Relaxed surfaces of ScTi4N6 (Cmcm)

Miller indices refer to the conventional cell with roughly a = 3.0 Å, b = 9.9 Å, c = 15.3 Å. A slab's termination, or an adsorbate's site, needn't be the most stable one. Unless it was free, the lattice is the bulk crystal's, which may come from another functional.

A (001) slab with N5Ti4 beyond the crystal's formula (N17Sc2Ti12), relaxed in r2SCAN:
31
Lattice="2.9502 0 0 1.4751 4.9289 0 0 0 35.0325" pbc="T T F"
N 2.95 4.676 7.532
Ti 2.95 0.827 8.071
N 1.475 2.242 8.666
Ti 2.95 3.563 9.094
N 1.475 4.909 9.875
Ti 1.475 1.323 10.675
N 2.95 2.661 11.166
Ti 1.475 3.877 11.973
N 1.475 0.35 12.351
Sc 2.95 1.456 13.712
N 1.475 3.053 13.699
N 1.475 0.344 15.071
Ti 1.475 3.85 15.414
N 2.95 2.643 16.242
Ti 1.475 1.273 16.755
N 0 0 17.516
Ti 2.95 3.656 18.278
N 1.475 2.286 18.79
Ti 2.95 1.079 19.619
N 2.95 4.585 19.961
N 2.95 1.876 21.333
Sc 1.475 3.473 21.32
N 2.95 4.579 22.682
Ti 2.95 1.052 23.059
N 1.475 2.268 23.867
Ti 2.95 3.606 24.358
N 2.95 0.02 25.158
Ti 1.475 1.366 25.939
N 2.95 2.687 26.367
Ti 1.475 4.101 26.961
N 1.475 0.252 27.5

A (001) slab with N8Ti6 beyond the crystal's formula (N32Sc4Ti22), relaxed in r2SCAN:
58
Lattice="2.9502 0 0 0 9.8578 0 0 0 35.0325" pbc="T T F"
N 0 5.09 7.51
Ti 1.475 4.029 8.055
N 0 2.553 8.635
N 1.475 7.536 8.78
Ti 0 6.37 8.997
Ti 1.475 1.349 9.387
N 0 0.066 9.932
N 1.475 4.846 9.851
Ti 1.475 8.51 10.443
Ti 0 3.653 10.695
N 1.475 2.236 11.115
N 0 7.174 11.129
Ti 0 0.937 12.015
Ti 1.475 6.027 11.955
N 0 4.563 12.333
N 1.475 9.487 12.369
N 0 1.889 13.699
Sc 1.475 3.475 13.744
N 1.475 6.783 13.693
Sc 0 8.383 13.707
N 0 4.585 15.075
N 1.475 9.513 15.072
Ti 0 1.077 15.407
Ti 1.475 6.006 15.423
N 1.475 2.288 16.238
N 0 7.213 16.243
Ti 0 3.652 16.759
Ti 1.475 8.587 16.753
N 0 0 17.516
N 1.475 4.929 17.516
Ti 1.475 1.271 18.279
Ti 0 6.206 18.274
N 0 2.644 18.79
N 1.475 7.569 18.794
Ti 1.475 3.852 19.609
Ti 0 8.781 19.626
N 1.475 0.345 19.96
N 0 5.273 19.957
Sc 0 1.475 21.326
N 1.475 3.075 21.34
Sc 1.475 6.383 21.289
N 0 7.969 21.334
N 1.475 0.371 22.663
N 0 5.295 22.7
Ti 0 8.921 23.017
Ti 1.475 3.831 23.077
N 0 2.684 23.903
N 1.475 7.621 23.918
Ti 0 6.205 24.337
Ti 1.475 1.348 24.589
N 0 9.792 25.101
N 1.475 5.012 25.182
Ti 1.475 8.508 25.645
Ti 0 3.487 26.035
N 1.475 2.322 26.253
N 0 7.305 26.398
Ti 1.475 5.829 26.977
N 0 4.768 27.523

A (001) slab with N3Ti2 beyond the crystal's formula (N15Sc2Ti10), relaxed in r2SCAN:
27
Lattice="2.9502 0 0 1.4751 4.9289 0 0 0 32.6751" pbc="T T F"
N 1.475 2.392 7.653
Ti 2.95 3.46 8.169
N 1.475 4.909 8.764
Ti 1.475 1.243 9.252
N 2.95 2.663 9.955
Ti 1.475 3.945 10.825
N 1.475 0.34 11.169
Sc 2.95 1.465 12.526
N 1.475 3.047 12.524
N 1.475 0.339 13.893
Ti 1.475 3.851 14.232
N 2.95 2.641 15.065
Ti 1.475 1.271 15.576
N 0 0 16.338
Ti 2.95 3.658 17.099
N 1.475 2.288 17.61
Ti 2.95 1.078 18.443
N 2.95 4.59 18.782
Sc 1.475 3.464 20.149
N 2.95 1.882 20.151
N 2.95 4.589 21.506
Ti 2.95 0.984 21.85
N 1.475 2.266 22.72
Ti 2.95 3.686 23.423
N 2.95 0.02 23.912
Ti 1.475 1.469 24.506
N 2.95 2.536 25.022

A (130) slab with N added as an adsorbate (N49Sc8Ti32), relaxed in RPBE with the first 56 atoms held:
89
Lattice="6.6909 0 0 0 15.4498 0 0 0 24.1027" pbc="T T F"
N 6.001 3.862 6.193
Sc 3.85 3.862 6.464
N 1.969 2.467 6.677
N 1.969 5.258 6.677
Ti 6.648 2.181 6.899
Ti 6.648 5.544 6.899
N 4.721 1.326 7.131
N 4.721 6.399 7.131
Ti 2.657 0.839 7.39
Ti 2.657 6.886 7.39
N 0.712 0.045 7.507
N 0.712 7.68 7.507
Ti 5.438 8.312 7.836
Ti 5.438 14.863 7.836
N 3.392 8.889 7.894
N 3.392 14.286 7.894
Ti 1.5 9.725 8.229
Ti 1.5 13.45 8.229
N 6.137 10.1 8.279
N 6.137 13.075 8.279
N 2.201 11.587 8.444
Sc 1.82 3.862 8.548
N 4.002 3.862 8.506
Sc 4.459 11.587 8.602
N 6.672 2.524 8.855
N 6.672 5.201 8.855
Ti 4.614 2.126 9.037
Ti 4.614 5.599 9.037
N 2.702 1.338 9.304
N 2.702 6.387 9.304
Ti 0.7 0.82 9.487
Ti 0.7 6.905 9.487
N 5.424 0.025 9.693
N 5.424 7.7 9.693
Ti 3.455 8.512 9.916
Ti 3.455 14.663 9.916
N 1.471 9.065 10.065
N 1.471 14.11 10.065
Ti 6.223 9.861 10.342
Ti 6.223 13.314 10.342
N 4.174 10.232 10.476
N 4.174 12.942 10.476
N 1.999 3.862 10.748
Sc 2.365 11.587 10.749
Sc 6.498 3.862 10.853
N 0.174 11.587 10.855
N 4.69 2.508 11.127
N 4.69 5.217 11.127
Ti 2.641 2.136 11.261
Ti 2.641 5.589 11.261
N 0.702 1.34 11.537
N 0.702 6.385 11.537
Ti 5.408 0.787 11.687
Ti 5.408 6.938 11.687
N 3.44 7.75 11.91
N 3.44 15.425 11.91
Ti 1.52 8.547 12.111
Ti 1.485 14.615 12.111
N 6.18 9.043 12.3
N 6.158 14.136 12.287
Ti 4.196 9.78 12.63
Ti 4.264 13.287 12.557
N 2.191 10.248 12.733
N 2.185 12.923 12.746
Sc 4.401 3.858 13.003
Sc 0.352 11.508 13.069
N 4.87 11.6 13.115
N 6.654 3.851 13.155
N 2.738 2.364 13.326
N 2.712 5.331 13.32
Ti 0.67 2.002 13.373
Ti 0.678 5.71 13.369
N 5.484 1.153 13.714
N 5.467 6.565 13.73
Ti 3.416 0.581 13.764
Ti 3.436 7.087 13.844
N 1.411 7.724 14.033
N 1.48 15.404 14.096
Ti 6.325 8.493 14.198
Ti 6.21 14.636 14.195
N 4.141 9.099 14.454
N 4.18 14.074 14.494
Ti 2.194 13.272 14.704
Ti 2.179 9.929 14.834
N 0.201 10.169 14.935
N 0.213 13.01 14.937
Sc 4.996 11.847 15.15
N 2.858 11.627 15.45
N 3.642 8.473 15.513

A (130) slab with N added as an adsorbate (N49Sc8Ti32), relaxed in RPBE with the first 56 atoms held:
89
Lattice="6.6909 0 0 0 15.4498 0 0 0 24.1027" pbc="T T F"
N 6.001 3.862 6.193
Sc 3.85 3.862 6.464
N 1.969 2.467 6.677
N 1.969 5.258 6.677
Ti 6.648 2.181 6.899
Ti 6.648 5.544 6.899
N 4.721 1.326 7.131
N 4.721 6.399 7.131
Ti 2.657 0.839 7.39
Ti 2.657 6.886 7.39
N 0.712 0.045 7.507
N 0.712 7.68 7.507
Ti 5.438 8.312 7.836
Ti 5.438 14.863 7.836
N 3.392 8.889 7.894
N 3.392 14.286 7.894
Ti 1.5 9.725 8.229
Ti 1.5 13.45 8.229
N 6.137 10.1 8.279
N 6.137 13.075 8.279
N 2.201 11.587 8.444
Sc 1.82 3.862 8.548
N 4.002 3.862 8.506
Sc 4.459 11.587 8.602
N 6.672 2.524 8.855
N 6.672 5.201 8.855
Ti 4.614 2.126 9.037
Ti 4.614 5.599 9.037
N 2.702 1.338 9.304
N 2.702 6.387 9.304
Ti 0.7 0.82 9.487
Ti 0.7 6.905 9.487
N 5.424 0.025 9.693
N 5.424 7.7 9.693
Ti 3.455 8.512 9.916
Ti 3.455 14.663 9.916
N 1.471 9.065 10.065
N 1.471 14.11 10.065
Ti 6.223 9.861 10.342
Ti 6.223 13.314 10.342
N 4.174 10.232 10.476
N 4.174 12.942 10.476
N 1.999 3.862 10.748
Sc 2.365 11.587 10.749
Sc 6.498 3.862 10.853
N 0.174 11.587 10.855
N 4.69 2.508 11.127
N 4.69 5.217 11.127
Ti 2.641 2.136 11.261
Ti 2.641 5.589 11.261
N 0.702 1.34 11.537
N 0.702 6.385 11.537
Ti 5.408 0.787 11.687
Ti 5.408 6.938 11.687
N 3.44 7.75 11.91
N 3.44 15.425 11.91
Ti 1.496 8.489 12.117
Ti 1.47 14.624 12.117
N 6.151 9.055 12.288
N 6.158 14.119 12.301
Ti 4.212 9.833 12.545
Ti 4.247 13.316 12.562
N 2.191 10.265 12.718
N 2.188 12.931 12.746
Sc 4.48 3.633 13.02
Sc 0.338 11.599 13.042
N 4.848 11.587 13.089
N 6.672 3.836 13.163
N 2.716 2.359 13.321
N 2.761 5.232 13.253
Ti 0.692 1.988 13.378
Ti 0.638 5.685 13.49
N 5.433 1.215 13.694
N 5.516 6.584 13.744
Ti 3.421 0.568 13.769
Ti 3.422 7.181 13.877
N 1.478 7.903 14.07
N 1.435 15.42 14.095
Ti 6.186 8.577 14.189
Ti 6.21 14.612 14.222
N 2.434 5.438 14.539
N 4.144 9.044 14.456
N 4.132 14.133 14.476
Ti 2.158 9.897 14.665
Ti 2.224 13.251 14.716
N 0.189 10.224 14.908
N 0.19 12.995 14.923
Sc 5.001 11.591 15.131
N 2.858 11.593 15.406

A (130) slab with N added as an adsorbate (N49Sc8Ti32), relaxed in RPBE with the first 56 atoms held:
89
Lattice="6.6909 0 0 0 15.4498 0 0 0 24.1027" pbc="T T F"
N 6.001 3.862 6.193
Sc 3.85 3.862 6.464
N 1.969 2.467 6.677
N 1.969 5.258 6.677
Ti 6.648 2.181 6.899
Ti 6.648 5.544 6.899
N 4.721 1.326 7.131
N 4.721 6.399 7.131
Ti 2.657 0.839 7.39
Ti 2.657 6.886 7.39
N 0.712 0.045 7.507
N 0.712 7.68 7.507
Ti 5.438 8.312 7.836
Ti 5.438 14.863 7.836
N 3.392 8.889 7.894
N 3.392 14.286 7.894
Ti 1.5 9.725 8.229
Ti 1.5 13.45 8.229
N 6.137 10.1 8.279
N 6.137 13.075 8.279
N 2.201 11.587 8.444
Sc 1.82 3.862 8.548
N 4.002 3.862 8.506
Sc 4.459 11.587 8.602
N 6.672 2.524 8.855
N 6.672 5.201 8.855
Ti 4.614 2.126 9.037
Ti 4.614 5.599 9.037
N 2.702 1.338 9.304
N 2.702 6.387 9.304
Ti 0.7 0.82 9.487
Ti 0.7 6.905 9.487
N 5.424 0.025 9.693
N 5.424 7.7 9.693
Ti 3.455 8.512 9.916
Ti 3.455 14.663 9.916
N 1.471 9.065 10.065
N 1.471 14.11 10.065
Ti 6.223 9.861 10.342
Ti 6.223 13.314 10.342
N 4.174 10.232 10.476
N 4.174 12.942 10.476
N 1.999 3.862 10.748
Sc 2.365 11.587 10.749
Sc 6.498 3.862 10.853
N 0.174 11.587 10.855
N 4.69 2.508 11.127
N 4.69 5.217 11.127
Ti 2.641 2.136 11.261
Ti 2.641 5.589 11.261
N 0.702 1.34 11.537
N 0.702 6.385 11.537
Ti 5.408 0.787 11.687
Ti 5.408 6.938 11.687
N 3.44 7.75 11.91
N 3.44 15.425 11.91
Ti 1.456 8.503 12.116
Ti 1.456 14.672 12.116
N 6.155 9.065 12.3
N 6.155 14.11 12.3
Ti 4.23 9.855 12.56
Ti 4.23 13.32 12.56
N 2.185 10.241 12.741
N 2.185 12.934 12.741
N 6.626 3.862 12.911
Sc 0.349 11.587 13.046
Sc 4.393 3.862 13.104
N 4.855 11.587 13.096
N 2.727 2.375 13.342
N 2.727 5.349 13.342
Ti 0.723 1.965 13.521
Ti 0.723 5.76 13.521
N 5.444 1.143 13.719
N 5.444 6.582 13.719
Ti 3.464 0.592 13.768
Ti 3.464 7.133 13.768
N 1.429 7.74 14.086
N 1.429 15.435 14.086
Ti 6.184 8.567 14.213
Ti 6.184 14.608 14.213
N 0.015 3.862 14.262
N 4.124 9.05 14.472
N 4.124 14.125 14.472
Ti 2.205 9.908 14.696
Ti 2.205 13.267 14.696
N 0.195 10.189 14.926
N 0.195 12.986 14.926
Sc 5.01 11.587 15.136
N 2.851 11.587 15.392

A (130) slab with N added as an adsorbate (N49Sc8Ti32), relaxed in RPBE with the first 56 atoms held:
89
Lattice="6.6909 0 0 0 15.4498 0 0 0 24.1027" pbc="T T F"
N 6.001 3.862 6.193
Sc 3.85 3.862 6.464
N 1.969 2.467 6.677
N 1.969 5.258 6.677
Ti 6.648 2.181 6.899
Ti 6.648 5.544 6.899
N 4.721 1.326 7.131
N 4.721 6.399 7.131
Ti 2.657 0.839 7.39
Ti 2.657 6.886 7.39
N 0.712 0.045 7.507
N 0.712 7.68 7.507
Ti 5.438 8.312 7.836
Ti 5.438 14.863 7.836
N 3.392 8.889 7.894
N 3.392 14.286 7.894
Ti 1.5 9.725 8.229
Ti 1.5 13.45 8.229
N 6.137 10.1 8.279
N 6.137 13.075 8.279
N 2.201 11.587 8.444
Sc 1.82 3.862 8.548
N 4.002 3.862 8.506
Sc 4.459 11.587 8.602
N 6.672 2.524 8.855
N 6.672 5.201 8.855
Ti 4.614 2.126 9.037
Ti 4.614 5.599 9.037
N 2.702 1.338 9.304
N 2.702 6.387 9.304
Ti 0.7 0.82 9.487
Ti 0.7 6.905 9.487
N 5.424 0.025 9.693
N 5.424 7.7 9.693
Ti 3.455 8.512 9.916
Ti 3.455 14.663 9.916
N 1.471 9.065 10.065
N 1.471 14.11 10.065
Ti 6.223 9.861 10.342
Ti 6.223 13.314 10.342
N 4.174 10.232 10.476
N 4.174 12.942 10.476
N 1.999 3.862 10.748
Sc 2.365 11.587 10.749
Sc 6.498 3.862 10.853
N 0.174 11.587 10.855
N 4.69 2.508 11.127
N 4.69 5.217 11.127
Ti 2.641 2.136 11.261
Ti 2.641 5.589 11.261
N 0.702 1.34 11.537
N 0.702 6.385 11.537
Ti 5.408 0.787 11.687
Ti 5.408 6.938 11.687
N 3.44 7.75 11.91
N 3.44 15.425 11.91
Ti 1.47 14.649 12.088
Ti 1.462 8.566 12.169
N 6.153 9.048 12.325
N 6.154 14.144 12.28
Ti 4.246 13.339 12.522
Ti 4.218 9.878 12.613
N 2.222 10.255 12.754
N 2.167 12.937 12.754
Sc 4.403 3.847 12.986
Sc 0.354 11.544 13.062
N 4.85 11.627 13.143
N 6.656 3.851 13.163
N 2.733 2.365 13.334
N 2.737 5.323 13.322
Ti 0.676 2.029 13.371
Ti 0.717 5.72 13.366
N 5.481 1.149 13.731
N 5.483 6.569 13.729
Ti 3.416 0.595 13.77
Ti 3.367 7.132 13.76
N 1.448 7.695 14.045
N 1.491 15.393 14.125
Ti 6.102 8.365 14.244
Ti 6.217 14.694 14.172
N 4.148 8.991 14.498
N 4.179 14.08 14.507
Ti 2.139 13.339 14.682
Ti 2.373 9.978 14.85
N 0.24 10.314 14.91
N 0.195 13.035 14.953
Sc 4.904 12.098 15.161
N 2.859 11.679 15.499
N 0.553 9.453 15.795

A (130) slab with H added as an adsorbate (HN48Sc8Ti32), relaxed in RPBE with the first 56 atoms held:
89
Lattice="6.6909 0 0 0 15.4498 0 0 0 24.1027" pbc="T T F"
N 6.001 3.862 6.193
Sc 3.85 3.862 6.464
N 1.969 2.467 6.677
N 1.969 5.258 6.677
Ti 6.648 2.181 6.899
Ti 6.648 5.544 6.899
N 4.721 1.326 7.131
N 4.721 6.399 7.131
Ti 2.657 0.839 7.39
Ti 2.657 6.886 7.39
N 0.712 0.045 7.507
N 0.712 7.68 7.507
Ti 5.438 8.312 7.836
Ti 5.438 14.863 7.836
N 3.392 8.889 7.894
N 3.392 14.286 7.894
Ti 1.5 9.725 8.229
Ti 1.5 13.45 8.229
N 6.137 10.1 8.279
N 6.137 13.075 8.279
N 2.201 11.587 8.444
Sc 1.82 3.862 8.548
N 4.002 3.862 8.506
Sc 4.459 11.587 8.602
N 6.672 2.524 8.855
N 6.672 5.201 8.855
Ti 4.614 2.126 9.037
Ti 4.614 5.599 9.037
N 2.702 1.338 9.304
N 2.702 6.387 9.304
Ti 0.7 0.82 9.487
Ti 0.7 6.905 9.487
N 5.424 0.025 9.693
N 5.424 7.7 9.693
Ti 3.455 8.512 9.916
Ti 3.455 14.663 9.916
N 1.471 9.065 10.065
N 1.471 14.11 10.065
Ti 6.223 9.861 10.342
Ti 6.223 13.314 10.342
N 4.174 10.232 10.476
N 4.174 12.942 10.476
N 1.999 3.862 10.748
Sc 2.365 11.587 10.749
Sc 6.498 3.862 10.853
N 0.174 11.587 10.855
N 4.69 2.508 11.127
N 4.69 5.217 11.127
Ti 2.641 2.136 11.261
Ti 2.641 5.589 11.261
N 0.702 1.34 11.537
N 0.702 6.385 11.537
Ti 5.408 0.787 11.687
Ti 5.408 6.938 11.687
N 3.44 7.75 11.91
N 3.44 15.425 11.91
Ti 1.457 8.505 12.092
Ti 1.457 14.669 12.092
N 6.153 9.066 12.298
N 6.153 14.108 12.298
Ti 4.248 9.848 12.559
Ti 4.248 13.327 12.559
N 2.175 10.237 12.766
N 2.175 12.937 12.766
Sc 4.394 3.862 12.994
Sc 0.345 11.587 13.048
N 4.842 11.587 13.133
N 6.657 3.862 13.161
N 2.72 2.374 13.336
N 2.72 5.351 13.336
Ti 0.675 2.011 13.378
Ti 0.675 5.714 13.378
N 5.479 1.151 13.727
N 5.479 6.574 13.727
Ti 3.451 0.597 13.766
Ti 3.451 7.127 13.766
N 1.489 7.817 14.135
N 1.489 15.357 14.135
Ti 6.164 8.563 14.207
Ti 6.164 14.612 14.207
N 4.149 9.042 14.466
N 4.149 14.133 14.466
Ti 2.154 9.761 14.636
Ti 2.154 13.414 14.636
N 0.199 10.196 14.943
N 0.199 12.979 14.943
Sc 5.054 11.587 15.161
N 2.879 11.587 15.583
H 2.367 11.587 16.478

A (130) slab with H added as an adsorbate (HN48Sc8Ti32), relaxed in RPBE with the first 56 atoms held:
89
Lattice="6.6909 0 0 0 15.4498 0 0 0 24.1027" pbc="T T F"
N 6.001 3.862 6.193
Sc 3.85 3.862 6.464
N 1.969 2.467 6.677
N 1.969 5.258 6.677
Ti 6.648 2.181 6.899
Ti 6.648 5.544 6.899
N 4.721 1.326 7.131
N 4.721 6.399 7.131
Ti 2.657 0.839 7.39
Ti 2.657 6.886 7.39
N 0.712 0.045 7.507
N 0.712 7.68 7.507
Ti 5.438 8.312 7.836
Ti 5.438 14.863 7.836
N 3.392 8.889 7.894
N 3.392 14.286 7.894
Ti 1.5 9.725 8.229
Ti 1.5 13.45 8.229
N 6.137 10.1 8.279
N 6.137 13.075 8.279
N 2.201 11.587 8.444
Sc 1.82 3.862 8.548
N 4.002 3.862 8.506
Sc 4.459 11.587 8.602
N 6.672 2.524 8.855
N 6.672 5.201 8.855
Ti 4.614 2.126 9.037
Ti 4.614 5.599 9.037
N 2.702 1.338 9.304
N 2.702 6.387 9.304
Ti 0.7 0.82 9.487
Ti 0.7 6.905 9.487
N 5.424 0.025 9.693
N 5.424 7.7 9.693
Ti 3.455 8.512 9.916
Ti 3.455 14.663 9.916
N 1.471 9.065 10.065
N 1.471 14.11 10.065
Ti 6.223 9.861 10.342
Ti 6.223 13.314 10.342
N 4.174 10.232 10.476
N 4.174 12.942 10.476
N 1.999 3.862 10.748
Sc 2.365 11.587 10.749
Sc 6.498 3.862 10.853
N 0.174 11.587 10.855
N 4.69 2.508 11.127
N 4.69 5.217 11.127
Ti 2.641 2.136 11.261
Ti 2.641 5.589 11.261
N 0.702 1.34 11.537
N 0.702 6.385 11.537
Ti 5.408 0.787 11.687
Ti 5.408 6.938 11.687
N 3.44 7.75 11.91
N 3.44 15.425 11.91
Ti 1.472 8.54 12.114
Ti 1.462 14.653 12.092
N 6.174 9.09 12.323
N 6.153 14.121 12.289
Ti 4.265 9.86 12.549
Ti 4.234 13.341 12.523
N 2.168 12.93 12.745
N 2.194 10.253 12.757
Sc 4.394 3.822 12.991
Sc 0.341 11.592 13.058
N 4.849 11.608 13.094
N 6.65 3.867 13.17
N 2.728 2.365 13.336
N 2.73 5.348 13.339
Ti 0.669 1.999 13.378
Ti 0.693 5.707 13.371
N 5.47 1.15 13.729
N 5.512 6.638 13.744
Ti 3.415 0.592 13.77
Ti 3.409 7.144 13.766
N 1.48 7.8 14.104
N 1.471 15.398 14.118
Ti 6.19 8.507 14.201
Ti 6.198 14.639 14.192
N 4.128 9.027 14.473
N 4.154 14.056 14.503
Ti 2.339 9.873 14.669
Ti 2.168 13.313 14.675
N 0.175 12.996 14.935
N 0.166 10.196 15.066
Sc 4.884 11.89 15.113
N 2.797 11.609 15.407
H 0.44 10.793 15.858

A (130) slab with OH added as an adsorbate (HN48OSc8Ti32), relaxed in RPBE with the first 56 atoms held:
90
Lattice="6.6909 0 0 0 15.4498 0 0 0 24.1027" pbc="T T F"
N 6.001 3.862 6.193
Sc 3.85 3.862 6.464
N 1.969 2.467 6.677
N 1.969 5.258 6.677
Ti 6.648 2.181 6.899
Ti 6.648 5.544 6.899
N 4.721 1.326 7.131
N 4.721 6.399 7.131
Ti 2.657 0.839 7.39
Ti 2.657 6.886 7.39
N 0.712 0.045 7.507
N 0.712 7.68 7.507
Ti 5.438 8.312 7.836
Ti 5.438 14.863 7.836
N 3.392 8.889 7.894
N 3.392 14.286 7.894
Ti 1.5 9.725 8.229
Ti 1.5 13.45 8.229
N 6.137 10.1 8.279
N 6.137 13.075 8.279
N 2.201 11.587 8.444
Sc 1.82 3.862 8.548
N 4.002 3.862 8.506
Sc 4.459 11.587 8.602
N 6.672 2.524 8.855
N 6.672 5.201 8.855
Ti 4.614 2.126 9.037
Ti 4.614 5.599 9.037
N 2.702 1.338 9.304
N 2.702 6.387 9.304
Ti 0.7 0.82 9.487
Ti 0.7 6.905 9.487
N 5.424 0.025 9.693
N 5.424 7.7 9.693
Ti 3.455 8.512 9.916
Ti 3.455 14.663 9.916
N 1.471 9.065 10.065
N 1.471 14.11 10.065
Ti 6.223 9.861 10.342
Ti 6.223 13.314 10.342
N 4.174 10.232 10.476
N 4.174 12.942 10.476
N 1.999 3.862 10.748
Sc 2.365 11.587 10.749
Sc 6.498 3.862 10.853
N 0.174 11.587 10.855
N 4.69 2.508 11.127
N 4.69 5.217 11.127
Ti 2.641 2.136 11.261
Ti 2.641 5.589 11.261
N 0.702 1.34 11.537
N 0.702 6.385 11.537
Ti 5.408 0.787 11.687
Ti 5.408 6.938 11.687
N 3.44 7.75 11.91
N 3.44 15.425 11.91
Ti 1.48 14.621 12.116
Ti 1.41 8.538 12.168
N 6.156 9.029 12.263
N 6.162 14.114 12.295
Ti 4.303 9.794 12.598
Ti 4.258 13.301 12.559
N 2.194 12.919 12.741
N 2.188 10.231 12.755
Sc 4.409 3.896 13.006
Sc 0.352 11.557 13.061
N 4.868 11.573 13.102
N 6.664 3.856 13.153
N 2.738 2.368 13.326
N 2.705 5.341 13.31
Ti 0.663 2.004 13.374
Ti 0.668 5.728 13.38
N 5.486 1.148 13.714
N 5.43 6.513 13.678
Ti 3.415 0.593 13.765
Ti 3.482 7.109 13.757
N 1.432 7.771 14.068
N 1.481 15.393 14.094
Ti 6.203 14.612 14.206
N 4.099 9.012 14.448
N 4.167 14.074 14.484
Ti 6.215 8.444 14.673
Ti 2.227 9.895 14.69
Ti 2.211 13.266 14.701
N 0.189 10.19 14.905
N 0.209 12.988 14.931
Sc 4.996 11.714 15.14
N 2.853 11.59 15.402
O 6.115 7.705 16.403
H 6.414 8.212 17.172

A (130) slab with O added as an adsorbate (N48OSc8Ti32), relaxed in RPBE with the first 56 atoms held:
89
Lattice="6.6909 0 0 0 15.4498 0 0 0 24.1027" pbc="T T F"
N 6.001 3.862 6.193
Sc 3.85 3.862 6.464
N 1.969 2.467 6.677
N 1.969 5.258 6.677
Ti 6.648 2.181 6.899
Ti 6.648 5.544 6.899
N 4.721 1.326 7.131
N 4.721 6.399 7.131
Ti 2.657 0.839 7.39
Ti 2.657 6.886 7.39
N 0.712 0.045 7.507
N 0.712 7.68 7.507
Ti 5.438 8.312 7.836
Ti 5.438 14.863 7.836
N 3.392 8.889 7.894
N 3.392 14.286 7.894
Ti 1.5 9.725 8.229
Ti 1.5 13.45 8.229
N 6.137 10.1 8.279
N 6.137 13.075 8.279
N 2.201 11.587 8.444
Sc 1.82 3.862 8.548
N 4.002 3.862 8.506
Sc 4.459 11.587 8.602
N 6.672 2.524 8.855
N 6.672 5.201 8.855
Ti 4.614 2.126 9.037
Ti 4.614 5.599 9.037
N 2.702 1.338 9.304
N 2.702 6.387 9.304
Ti 0.7 0.82 9.487
Ti 0.7 6.905 9.487
N 5.424 0.025 9.693
N 5.424 7.7 9.693
Ti 3.455 8.512 9.916
Ti 3.455 14.663 9.916
N 1.471 9.065 10.065
N 1.471 14.11 10.065
Ti 6.223 9.861 10.342
Ti 6.223 13.314 10.342
N 4.174 10.232 10.476
N 4.174 12.942 10.476
N 1.999 3.862 10.748
Sc 2.365 11.587 10.749
Sc 6.498 3.862 10.853
N 0.174 11.587 10.855
N 4.69 2.508 11.127
N 4.69 5.217 11.127
Ti 2.641 2.136 11.261
Ti 2.641 5.589 11.261
N 0.702 1.34 11.537
N 0.702 6.385 11.537
Ti 5.408 0.787 11.687
Ti 5.408 6.938 11.687
N 3.44 7.75 11.91
N 3.44 15.425 11.91
Ti 1.486 14.618 12.131
Ti 1.577 8.446 12.168
N 6.166 9.014 12.296
N 6.168 14.101 12.307
Ti 4.203 9.772 12.579
Ti 4.249 13.286 12.601
N 2.198 12.909 12.741
N 2.192 10.213 12.757
Sc 4.379 3.872 13.026
N 6.659 3.847 13.136
N 4.847 11.546 13.102
Sc 0.336 11.573 13.072
N 2.715 2.37 13.302
N 2.696 5.296 13.264
Ti 0.67 2.009 13.375
Ti 0.717 5.69 13.385
N 5.469 1.163 13.692
N 5.534 6.555 13.692
Ti 3.441 0.574 13.765
N 1.447 7.772 14.055
N 1.45 15.392 14.073
Ti 6.21 8.492 14.191
Ti 6.218 14.591 14.223
Ti 3.489 6.935 14.315
N 4.134 14.157 14.436
N 4.207 9.131 14.49
Ti 2.161 9.863 14.726
Ti 2.208 13.23 14.72
N 0.209 10.153 14.924
N 0.235 12.967 14.903
Sc 4.948 11.274 15.141
N 2.826 11.545 15.408
O 3.478 6.438 15.9

A (130) slab with O added as an adsorbate (N48OSc8Ti32), relaxed in RPBE with the first 56 atoms held:
89
Lattice="6.6909 0 0 0 15.4498 0 0 0 24.1027" pbc="T T F"
N 6.001 3.862 6.193
Sc 3.85 3.862 6.464
N 1.969 2.467 6.677
N 1.969 5.258 6.677
Ti 6.648 2.181 6.899
Ti 6.648 5.544 6.899
N 4.721 1.326 7.131
N 4.721 6.399 7.131
Ti 2.657 0.839 7.39
Ti 2.657 6.886 7.39
N 0.712 0.045 7.507
N 0.712 7.68 7.507
Ti 5.438 8.312 7.836
Ti 5.438 14.863 7.836
N 3.392 8.889 7.894
N 3.392 14.286 7.894
Ti 1.5 9.725 8.229
Ti 1.5 13.45 8.229
N 6.137 10.1 8.279
N 6.137 13.075 8.279
N 2.201 11.587 8.444
Sc 1.82 3.862 8.548
N 4.002 3.862 8.506
Sc 4.459 11.587 8.602
N 6.672 2.524 8.855
N 6.672 5.201 8.855
Ti 4.614 2.126 9.037
Ti 4.614 5.599 9.037
N 2.702 1.338 9.304
N 2.702 6.387 9.304
Ti 0.7 0.82 9.487
Ti 0.7 6.905 9.487
N 5.424 0.025 9.693
N 5.424 7.7 9.693
Ti 3.455 8.512 9.916
Ti 3.455 14.663 9.916
N 1.471 9.065 10.065
N 1.471 14.11 10.065
Ti 6.223 9.861 10.342
Ti 6.223 13.314 10.342
N 4.174 10.232 10.476
N 4.174 12.942 10.476
N 1.999 3.862 10.748
Sc 2.365 11.587 10.749
Sc 6.498 3.862 10.853
N 0.174 11.587 10.855
N 4.69 2.508 11.127
N 4.69 5.217 11.127
Ti 2.641 2.136 11.261
Ti 2.641 5.589 11.261
N 0.702 1.34 11.537
N 0.702 6.385 11.537
Ti 5.408 0.787 11.687
Ti 5.408 6.938 11.687
N 3.44 7.75 11.91
N 3.44 15.425 11.91
Ti 1.494 8.551 12.138
Ti 1.525 14.572 12.146
N 6.155 9.034 12.314
N 6.181 14.15 12.305
N 2.201 12.922 12.625
Ti 4.183 13.259 12.608
Ti 4.268 9.926 12.658
N 2.219 10.211 12.718
Sc 4.415 3.892 13.003
N 6.663 3.845 13.146
N 2.716 2.386 13.296
N 2.708 5.296 13.276
N 4.88 11.631 13.284
Sc 0.378 11.655 13.342
Ti 0.689 2.043 13.366
Ti 0.711 5.754 13.375
N 5.464 1.188 13.706
N 5.435 6.482 13.675
Ti 3.454 0.596 13.756
Ti 3.474 7.121 13.751
N 1.418 7.656 14.039
N 1.468 15.422 14.101
Ti 6.215 8.532 14.24
Ti 6.241 14.73 14.186
N 4.129 8.914 14.434
N 4.181 14.189 14.382
Ti 2.227 9.864 14.732
N 0.295 10.063 14.942
N 2.665 11.601 15.101
N 0.07 13.144 15.146
Ti 2.145 13.473 15.223
Sc 4.699 12.44 15.488
O 3.175 13.557 16.655
